Relaxed structures from a DFT study of a free-standing (100) film of 6 cation layers cut from antipolar orthorhombic (Pbca) Hf0.5Zr0.5O2; indexed on a 10.0 × 5.2 × 5.1 Å cell, Hf and Zr in alternate planes, at -1.5% biaxial strain, bare

They can include metastable forms, forms that only their symmetry keeps from distorting, and reference structures, such as a clean host or a free molecule. Many lattices were held, and may come from another functional. Learned potentials proposed many of the starting structures, and made any amorphous part.

A bulk crystal (Hf0.5Zr0.5O2), relaxed in r2SCAN+rVV10 with the lattice of the film's plane held:
{"group": "Pca2_1", "cell": {"a": 10.146, "b": 4.987, "c": 5.16}, "sites": [["Hf", "4a", 0.1154, 0.9957, 0.4654], ["O", "4a", 0.022, 0.2507, 0.7381], ["O", "4a", 0.0221, 0.754, 0.7588], ["O", "4a", 0.2069, 0.6182, 0.382], ["O", "4a", 0.2101, 0.1162, 0.1246], ["Zr", "4a", 0.1164, 0.4961, 0.0311]]}

A film (6 Hf, 24 O and 6 Zr atoms), relaxed in r2SCAN+rVV10:
36
Lattice="4.9874 0 0 0 5.1599 0 0 0 29.1" pbc="T T F"
O 2.342 0.844 7.018
O 4.84 3.568 7.197
Zr 3.577 2.141 7.916
Hf 1.155 4.795 8.167
O 2.391 3.353 8.95
O 4.984 1.182 9.033
O 2.405 0.76 9.568
O 0.104 3.831 9.855
Hf 1.318 2.316 10.587
Zr 3.891 0.038 10.72
O 3.17 2.084 11.509
O 0.582 0.752 11.689
O 0.672 3.251 12.404
O 3.09 4.561 12.427
Zr 3.78 2.715 13.334
Hf 1.254 4.963 13.405
O 2.483 1.326 14.314
O 4.975 1.22 14.354
O 2.505 3.8 14.745
O 0.01 3.906 14.786
Hf 1.239 2.383 15.694
Zr 3.7 0.134 15.765
O 1.821 0.671 16.695
O 4.389 1.981 16.671
O 1.912 3.332 17.41
O 4.31 4.663 17.59
Zr 3.589 2.617 18.379
Hf 1.175 4.896 18.512
O 2.388 1.252 19.243
O 0.088 3.34 19.531
O 0.101 0.774 20.149
O 2.496 3.762 20.065
Hf 1.338 2.214 20.933
Zr 3.904 4.72 21.183
O 2.64 0.987 21.901
O 0.151 3.423 22.082

A film (6 Hf, 24 O and 6 Zr atoms), relaxed in r2SCAN+rVV10:
36
Lattice="4.9874 0 0 0 5.1599 0 0 0 28.7" pbc="T T F"
O 2.342 0.85 6.995
O 4.84 3.574 7.172
Zr 3.578 2.147 7.891
Hf 1.155 4.8 8.142
O 2.388 3.356 8.923
O 4.985 1.187 9.01
O 2.406 0.762 9.546
O 0.1 3.836 9.828
Hf 1.319 2.322 10.561
Zr 3.894 0.043 10.697
O 3.173 2.094 11.484
O 0.586 0.755 11.661
O 0.676 3.258 12.373
O 3.101 4.572 12.415
Zr 3.778 2.724 13.313
Hf 1.26 4.966 13.377
O 4.984 1.232 14.316
O 2.48 1.336 14.287
O 2.502 3.805 14.739
O 0.013 3.914 14.75
Zr 3.719 0.171 15.708
Hf 1.23 2.396 15.691
O 1.826 0.636 16.647
O 4.333 1.974 16.628
O 1.845 3.227 17.465
O 4.353 4.544 17.493
Zr 3.74 2.791 18.418
Hf 1.239 4.943 18.431
O 2.46 1.274 19.294
O 4.964 1.293 19.298
O 0.037 3.766 19.87
O 2.515 3.967 19.867
Hf 1.329 2.274 20.688
Zr 3.816 0.327 20.78
O 0.526 0.752 21.705
O 3.01 1.884 21.696

A film (6 Hf, 24 O and 6 Zr atoms), relaxed in r2SCAN+rVV10:
36
Lattice="4.9874 0 0 0 5.1599 0 0 0 29.1" pbc="T T F"
O 2.342 0.838 7.005
O 4.839 3.561 7.178
Zr 3.578 2.136 7.901
Hf 1.153 4.788 8.151
O 2.384 3.342 8.932
O 4.983 1.173 9.019
O 2.405 0.747 9.558
O 0.094 3.821 9.832
Hf 1.314 2.31 10.57
Zr 3.892 0.026 10.708
O 3.167 2.084 11.497
O 0.582 0.742 11.666
O 0.671 3.247 12.375
O 3.101 4.563 12.434
Zr 3.765 2.711 13.329
Hf 1.256 4.956 13.38
O 4.984 1.222 14.323
O 2.466 1.33 14.311
O 0.006 3.903 14.741
O 2.486 3.803 14.762
Zr 3.724 0.172 15.701
Hf 1.207 2.413 15.725
O 4.321 1.928 16.646
O 1.891 0.652 16.703
O 4.398 4.42 17.429
O 1.807 3.143 17.521
Hf 1.113 5.045 18.372
Zr 3.68 2.796 18.485
O 4.933 1.303 19.2
O 2.58 4.342 19.558
O 2.625 1.77 20.136
O 0.047 3.958 20.051
Zr 3.888 0.357 20.961
Hf 1.481 3.032 21.132
O 0.214 1.616 21.867
O 2.69 4.286 22.095
